Relaxed point defects in Cr2GaC (P63/mmc)

Each is one defect in a periodic cell, named by the atoms that it adds and removes. Nearby atoms may have rearranged, and its site needn't be the most stable one. Unless it was free, the lattice is the bulk crystal's, which may come from another functional.

One Ga vacancy (C24Cr48Ga23, net moment 2.6 μB), relaxed in r2SCAN:
95
Lattice="-8.8904 -5.1329 0 8.8904 -5.1329 0 0 0 12.4751" pbc="T T T"
C -4.443 -7.7 -0.001
C 4.443 -7.7 -0.001
C -5.91 -5.143 0.012
C -2.962 -5.135 -0.001
C 0 -5.113 0.012
C 2.962 -5.135 -0.001
C 5.91 -5.143 0.012
C -1.481 -2.564 -0.001
C 1.481 -2.564 -0.001
Cr 0 -8.555 1.013
Cr -4.436 -5.994 1.041
Cr -1.483 -5.988 1.042
Cr 1.483 -5.988 1.042
Cr 4.436 -5.994 1.041
Cr -5.926 -3.421 1.042
Cr -2.963 -3.422 1.043
Cr 0 -3.411 1.041
Cr 2.963 -3.422 1.043
Cr 5.926 -3.421 1.042
Cr -1.481 -0.856 1.042
Cr 1.481 -0.856 1.042
Ga -1.472 -9.405 3.119
Ga 1.472 -9.405 3.119
Ga 0 -6.855 3.119
Ga -5.923 -6.843 3.119
Ga -2.959 -6.847 3.119
Ga 2.959 -6.847 3.119
Ga 5.923 -6.843 3.119
Ga -4.444 -4.281 3.119
Ga -1.479 -4.275 3.119
Ga 1.479 -4.275 3.119
Ga 4.444 -4.281 3.119
Ga 0 -1.705 3.119
Cr 0 -8.555 5.224
Cr -4.436 -5.994 5.196
Cr -1.483 -5.988 5.196
Cr 1.483 -5.988 5.196
Cr 4.436 -5.994 5.196
Cr -5.926 -3.421 5.196
Cr -2.963 -3.422 5.195
Cr 0 -3.411 5.196
Cr 2.963 -3.422 5.195
Cr 5.926 -3.421 5.196
Cr -1.481 -0.856 5.196
Cr 1.481 -0.856 5.196
C -4.443 -7.7 6.238
C -1.481 -7.7 6.248
C 1.481 -7.7 6.248
C 4.443 -7.7 6.238
C -5.91 -5.143 6.226
C -2.962 -5.135 6.238
C 0 -5.113 6.226
C 2.962 -5.135 6.238
C 5.91 -5.143 6.226
C -1.481 -2.564 6.238
C 1.481 -2.564 6.238
C 0 0.001 6.248
Cr -2.956 -6.848 7.282
Cr 0 -6.8 7.269
Cr 2.956 -6.848 7.282
Cr -7.37 -4.3 7.269
Cr -4.441 -4.278 7.276
Cr -1.484 -4.273 7.276
Cr 1.484 -4.273 7.276
Cr 4.441 -4.278 7.276
Cr 7.37 -4.3 7.269
Cr -2.966 -1.715 7.276
Cr 0 -1.702 7.282
Cr 2.966 -1.715 7.276
Ga -2.892 -8.562 9.356
Ga 2.892 -8.562 9.356
Ga -4.438 -5.993 9.356
Ga -1.44 -6.047 9.356
Ga 1.44 -6.047 9.356
Ga 4.438 -5.993 9.356
Ga -7.438 -5.923 9.356
Ga 7.438 -5.923 9.356
Ga -2.963 -3.422 9.356
Ga 0 -3.413 9.356
Ga 2.963 -3.422 9.356
Cr -2.956 -6.848 11.43
Cr 0 -6.8 11.444
Cr 2.956 -6.848 11.43
Cr -7.37 -4.3 11.444
Cr -4.441 -4.278 11.436
Cr -1.484 -4.273 11.436
Cr 1.484 -4.273 11.436
Cr 4.441 -4.278 11.436
Cr 7.37 -4.3 11.444
Cr -2.966 -1.715 11.436
Cr 0 -1.702 11.43
Cr 2.966 -1.715 11.436
C -1.481 -7.7 12.465
C 1.481 -7.7 12.465
C 0 0.001 12.465
